Relaxed structures from a DFT study of the aqueous cleavage of the Si-C bond of Si(OH)3-CH2CH2SiH3 (a cluster model of SiC or SiCO) by acid hydrolysis with H3O⁺; 3 further explicit waters

They can include metastable forms and fragments. Learned potentials proposed many of the starting structures.

The reactants' complex (2 C, 19 H, 7 O and 2 Si atoms, charge +1, singlet), relaxed in B3LYP-D4 in a continuum of water:
30
pbc="F F F"
O 0.739 -0.388 1.601
Si 0.262 0.414 0.265
O -1.388 0.352 0.064
O 0.853 -0.419 -1.041
C 0.882 2.155 0.327
C 0.626 2.957 -0.971
Si 1.275 4.717 -0.905
O -0.522 -2.661 2.503
O -2.593 -1.894 -0.927
O -1.028 -3.614 0.105
O 1.124 -3.128 -1.159
H 0.279 -1.204 1.909
H -1.951 0.873 0.658
H 0.711 -0.054 -1.929
H 1.962 2.119 0.557
H 0.409 2.653 1.192
H -0.454 3.001 -1.195
H 1.096 2.457 -1.837
H 1.002 5.44 -2.177
H 2.744 4.725 -0.67
H 0.631 5.47 0.206
H -1.305 -2.481 3.05
H -2.243 -1.036 -0.579
H 0.05 -3.225 3.049
H -3.51 -1.952 -0.616
H -1.705 -2.948 -0.31
H -0.133 -3.473 -0.4
H -0.867 -3.306 1.052
H 1.925 -3.411 -0.69
H 1.13 -2.139 -1.131

The products' complex (2 C, 19 H, 7 O and 2 Si atoms, charge +1, singlet), relaxed in B3LYP-D4 in a continuum of water:
30
pbc="F F F"
O -1.715 0.252 -1.083
Si -2.599 -0.571 0.051
O -2.418 -2.185 -0.102
O -4.206 -0.403 -0.179
C 1.236 -1.638 1.584
C 1.57 -0.794 0.346
Si 1.655 -1.756 -1.26
O -0.099 1.786 1.957
O -2.139 0.005 1.49
O 2.022 2.197 -1.745
O -0.243 2.346 -0.576
H -1.813 0.026 -2.021
H -0.811 1.557 -0.854
H -4.603 0.474 -0.072
H 2.002 -2.408 1.771
H 0.269 -2.156 1.471
H 2.533 -0.271 0.48
H 0.815 -0.005 0.206
H 2.744 -2.77 -1.236
H 0.375 -2.47 -1.518
H 1.909 -0.839 -2.408
H 2.136 2.888 -2.418
H 1.168 -1.01 2.488
H 0.722 1.36 2.255
H -1.384 0.623 1.633
H -1.536 -2.573 -0.008
H -0.292 2.481 2.607
H -0.096 2.22 0.419
H 0.667 2.278 -1.057
H 2.131 1.357 -2.223

An intermediate (2 C, 19 H, 7 O and 2 Si atoms, charge +1, singlet), relaxed in B3LYP-D4 in a continuum of water:
30
pbc="F F F"
O -2.508 0.426 -0.134
Si -1.432 -0.245 0.82
O -2.02 -1.247 1.894
O -0.137 0.592 1.248
C 1.916 -0.089 -1.798
C 0.512 -0.273 -2.394
Si -0.43 -1.716 -1.716
O 0.57 2.689 -0.145
O -1.89 2.541 -1.453
O 1.521 -0.502 3.283
O -0.513 -2.265 3.689
H -2.295 1.261 -0.689
H -1.432 -1.689 2.615
H 0.723 3.489 0.384
H 2.407 0.795 -2.233
H 2.557 -0.962 -1.997
H 0.565 -0.436 -3.486
H -0.106 0.63 -2.255
H -0.691 -1.4 -0.196
H 0.329 -2.973 -1.545
H -1.793 -1.925 -2.24
H -0.246 -3.172 3.469
H 1.876 0.055 -0.707
H 1.383 2.562 -0.663
H -0.979 2.724 -1.129
H -1.795 2.364 -2.402
H 0.18 1.399 0.728
H 2.335 -0.873 2.907
H 0.312 -1.717 3.609
H 1.082 -0.044 2.537
